Relaxed surfaces of V2P (P-62m)

Miller indices refer to the conventional cell with roughly a = 6.2 Å, c = 3.3 Å. A slab's termination, or an adsorbate's site, needn't be the most stable one. Unless it was free, the lattice is the bulk crystal's, which may come from another functional.

A (10-11) slab (12 P and 24 V atoms), relaxed in r2SCAN with the first 14 atoms held:
36
Lattice="6.3798 0 0 3.1899 6.3757 0 0 0 25.3234" pbc="T T F"
V 5.554 0.349 10.751
P 6.38 6.367 10.956
V 3.804 2.382 11.416
P 6.38 2.382 11.416
P 3.19 4.771 11.875
V 5.554 4.415 12.081
V 1.288 0.448 12.529
V 1.651 3.175 12.794
V 7.668 5.903 13.06
V 5.554 1.936 13.508
P 3.19 1.579 13.713
V 3.804 3.969 14.173
P 6.38 3.969 14.173
P 3.19 6.359 14.632
V 4.819 6.304 7.561
V 1.331 2.61 7.893
P 6.508 4.726 7.98
V 8.792 5.133 8.197
P 6.088 0.958 8.318
V 3.699 0.654 8.813
P 3.265 3.115 9.035
V 5.56 2.915 9.334
V 4.58 5.268 9.736
V 1.589 1.567 9.96
V 7.773 4.371 10.302
V 5.577 6.003 14.962
V 1.404 2.028 15.274
V 8.033 4.732 15.572
V 4.445 1.179 15.785
V 5.591 3.524 16.296
P 3.307 3.288 16.645
V 3.897 5.739 16.721
P 6.415 5.563 17.237
V 2.339 1.258 17.386
P 6.387 1.56 17.453
V 7.607 3.592 17.65
